Relaxed structures: P-3m1 ZrSe2(0001) on Fm-3m CeO2(111)

1 cell of ZrSe2(0001) on 1 of CeO2(111), with [1-210] along [10-1]; the film is strained by +1.0% and +1.0% in the plane and −0.1% along its normal. The learned potential PET-MAD placed the film on the substrate, for up to three pairs of terminations. DFT then relaxed up to 6 Å on each side of the interface, with the rest of the substrate held and the rest of the film rigid, and the same atoms of each slab alone.

The interface (6 Ce, 12 O, 8 Se and 4 Zr atoms), relaxed in r2SCAN+rVV10:
30
Lattice="3.8341 0 0 -1.917 3.3204 0 0 0 56" pbc="T T F"
O 0.004 0.002 7.415
Ce 1.919 1.106 8.17
O 0.002 2.215 8.969
O 1.918 1.107 10.49
Ce -0.002 2.216 11.286
O 0 0 12.06
O 0 2.214 13.622
Ce 0 0 14.405
O 1.917 1.107 15.188
O 0 0 16.753
Ce 1.917 1.107 17.536
O 0 2.214 18.318
O 1.917 1.107 19.881
Ce -0.001 2.214 20.662
O 3.833 0 21.457
O -0.001 2.214 22.982
Ce 3.833 0 23.769
O 1.915 1.107 24.528
Se 3.825 0.004 27.155
Zr -0.01 2.216 28.701
Se 1.907 1.111 30.245
Se 3.818 0.008 33.278
Zr -0.016 2.222 34.83
Se 1.901 1.115 36.382
Se 3.818 0.008 39.464
Zr -0.016 2.222 41.016
Se 1.901 1.115 42.568
Se 3.817 0.005 45.581
Zr -0.01 2.211 47.12
Se 1.903 1.114 48.664

The strained slab of P-3m1 ZrSe2(0001) alone (8 Se and 4 Zr atoms), relaxed in r2SCAN+rVV10:
12
Lattice="3.8341 0 0 -1.917 3.3204 0 0 0 34.56" pbc="T T F"
Se 3.808 0.008 6.536
Zr -0.028 2.215 8.081
Se 1.891 1.118 9.622
Se 3.816 0.012 12.639
Zr -0.018 2.226 14.191
Se 1.899 1.119 15.743
Se 3.816 0.012 18.824
Zr -0.018 2.226 20.376
Se 1.899 1.119 21.928
Se 3.815 0.009 24.942
Zr -0.012 2.215 26.481
Se 1.901 1.118 28.024
